Relaxed surfaces of Sr5Hg2 (C2/c)

Miller indices refer to the conventional cell with roughly a = 18.6 Å, b = 7.4 Å, c = 8.3 Å, beta = 98.3°. A slab's termination, or an adsorbate's site, needn't be the most stable one. Unless it was free, the lattice is the bulk crystal's, which may come from another functional.

A (100) slab (8 Hg and 20 Sr atoms), relaxed in PBEsol:
28
Lattice="7.4832 0 0 0 8.2973 0 0 0 32.5715" pbc="T T F"
Sr 6.896 3.57 7.901
Sr 0.587 7.718 7.901
Sr 2.98 2.425 9.797
Sr 4.504 6.574 9.797
Hg 6.049 1.155 9.855
Hg 1.434 5.304 9.855
Sr 6.874 3.68 11.792
Sr 0.609 7.829 11.792
Sr 4.507 0.671 13.243
Sr 2.977 4.819 13.243
Hg 1.529 1.962 13.811
Hg 5.954 6.111 13.811
Sr 6.866 3.572 15.761
Sr 0.617 7.721 15.761
Sr 3.124 2.426 16.811
Sr 4.359 6.574 16.811
Hg 5.271 4.036 18.761
Hg 2.213 8.185 18.761
Sr 6.718 1.179 19.328
Sr 0.765 5.327 19.328
Sr 3.133 2.318 20.78
Sr 4.351 6.466 20.78
Hg 5.175 0.694 22.717
Hg 2.308 4.843 22.717
Sr 6.721 3.573 22.775
Sr 0.762 7.722 22.775
Sr 3.154 2.428 24.671
Sr 4.329 6.577 24.671

A (100) slab (16 Hg and 40 Sr atoms), relaxed in PBEsol:
56
Lattice="8.2973 0 0 0 14.9665 0 0 0 33.7471" pbc="T T F"
Sr 6.311 0.541 7.835
Sr 2.162 14.425 7.835
Sr 7.421 4.647 9.347
Sr 3.272 10.319 9.347
Sr 3.229 3.091 9.376
Sr 7.378 11.876 9.376
Hg 0.381 1.576 9.785
Hg 4.529 13.39 9.785
Hg 4.541 6.029 10.014
Hg 0.392 8.938 10.014
Sr 6.07 0.68 11.692
Sr 1.921 14.286 11.692
Sr 1.967 6.769 11.769
Sr 6.115 8.197 11.769
Sr 0.833 3.079 12.856
Sr 5.028 4.392 12.9
Sr 0.879 10.574 12.9
Sr 4.981 11.887 12.856
Hg 6.628 2.204 14.839
Hg 2.47 5.24 14.836
Hg 6.618 9.727 14.836
Hg 2.48 12.763 14.839
Sr 3.72 0.801 15.191
Sr 7.873 6.691 15.2
Sr 3.725 8.276 15.2
Sr 7.869 14.165 15.191
Sr 0.785 3.151 16.874
Sr 4.933 4.289 16.874
Sr 0.785 10.678 16.874
Sr 4.933 11.816 16.874
Sr 1.993 6.691 18.547
Sr 6.142 8.276 18.547
Sr 6.147 0.801 18.556
Sr 1.998 14.165 18.556
Hg 3.239 2.204 18.908
Hg 7.397 5.24 18.911
Hg 3.248 9.727 18.911
Hg 7.387 12.763 18.908
Sr 4.839 4.392 20.847
Sr 0.69 10.574 20.847
Sr 0.737 3.079 20.891
Sr 4.886 11.887 20.891
Sr 7.9 6.769 21.978
Sr 3.752 8.197 21.978
Sr 3.797 0.68 22.055
Sr 7.945 14.286 22.055
Hg 5.326 6.029 23.733
Hg 1.177 8.938 23.733
Hg 1.189 1.576 23.962
Hg 5.337 13.39 23.962
Sr 6.638 3.091 24.371
Sr 2.446 4.647 24.4
Sr 6.595 10.319 24.4
Sr 2.489 11.876 24.371
Sr 3.556 0.541 25.912
Sr 7.705 14.425 25.912

A (11-1) slab (8 Hg and 20 Sr atoms), relaxed in PBEsol:
28
Lattice="9.9908 0 0 3.8735 10.4805 0 0 0 25.6062" pbc="T T F"
Sr 10.137 4.888 7.987
Sr 7.694 8.193 8.445
Sr 2.593 1.76 8.854
Hg 9.049 1.944 8.867
Sr 3.682 9.13 8.983
Hg 10.799 7.682 9.406
Sr 6.426 4.231 9.724
Sr 6.395 0.303 10.222
Hg 5.694 7.359 10.881
Sr 2.828 5.529 11.013
Hg 4.2 2.554 11.559
Sr 9.984 2.637 11.791
Sr 9.015 6.635 11.816
Sr 6.688 10.125 12.444
Sr 12.782 8.97 13.162
Sr 6.58 1.98 13.79
Sr 5.612 5.978 13.815
Hg 11.396 6.06 14.047
Sr 2.777 3.085 14.593
Hg 9.902 1.256 14.725
Sr 9.201 8.311 15.384
Sr 9.17 4.384 15.882
Hg 4.797 0.932 16.2
Sr 5.797 9.965 16.624
Hg 6.547 6.671 16.739
Sr 3.012 6.855 16.752
Sr 7.902 0.422 17.161
Sr 5.459 3.727 17.619

A (111) slab (12 Hg and 30 Sr atoms), relaxed in PBEsol:
42
Lattice="9.9908 0 0 -1.7315 11.0384 0 0 0 29.9402" pbc="T T F"
Sr 0.232 4.016 7.921
Sr 4.269 6.544 7.875
Sr 4.826 10.574 8.274
Sr 4.032 2.48 9.331
Sr 0.415 0.076 9.485
Hg 7.912 2.327 9.451
Hg 6.748 8.299 9.66
Sr 0.244 7.555 9.9
Hg 2.485 5.163 10.144
Hg 2.06 10.363 10.057
Sr 6.836 5.207 10.606
Sr 3.903 8.006 11.469
Sr 0.214 3.41 11.797
Sr 6.642 0.93 12.008
Sr 7.597 8.709 12.915
Sr 2.76 0.162 12.99
Sr 3.829 4.15 13.193
Sr 1.05 6.988 14.274
Hg 5.17 7.025 14.364
Sr 7.516 4.679 14.669
Hg 5.628 1.932 14.944
Hg 1.002 3.792 14.996
Sr 9.105 1.045 15.272
Hg -0.272 9.737 15.576
Sr 3.848 9.775 15.666
Sr 2.801 1.574 16.747
Sr 3.869 5.562 16.951
Sr 7.292 8.053 17.025
Sr -0.013 4.794 17.932
Sr 6.415 2.314 18.144
Sr 0.995 8.756 18.471
Sr 9.784 0.518 19.334
Hg 4.145 0.561 19.796
Hg 2.838 6.399 19.884
Sr 4.654 9.208 20.04
Hg 8.141 8.464 20.28
Hg 8.709 3.397 20.49
Sr 6.215 5.648 20.455
Sr 2.598 3.244 20.61
Sr 0.072 6.188 21.666
Sr 6.398 1.708 22.019
Sr 0.63 10.219 22.066

A (201) slab (8 Hg and 20 Sr atoms), relaxed in PBEsol:
28
Lattice="7.4832 0 0 3.7416 13.2689 0 0 0 25.662" pbc="T T F"
Sr 2.948 4.055 7.921
Sr 6.67 1.725 8.479
Sr 7.953 7.397 8.469
Sr 6.672 13.007 8.526
Hg 5.837 9.787 8.712
Hg 5.965 4.758 9.047
Sr 10.307 10.754 9.427
Sr 4.474 7.208 10.466
Hg 8.898 13.204 10.9
Sr 8.133 4.701 11.422
Sr 4.35 3.031 11.477
Hg 9 7.935 11.573
Sr 6.899 10.53 11.569
Sr 0.708 0.575 12.102
Sr 3.034 10.135 13.56
Sr 4.326 0.181 14.093
Hg 2.225 2.776 14.089
Sr 3.092 6.009 14.24
Sr 6.875 7.68 14.185
Hg 6.068 10.775 14.762
Sr 6.751 3.503 15.196
Sr 4.659 13.226 16.235
Hg 5.26 5.952 16.615
Hg 5.388 0.924 16.95
Sr 8.294 10.972 17.136
Sr 3.272 3.314 17.193
Sr 4.555 8.986 17.183
Sr 8.277 6.656 17.741
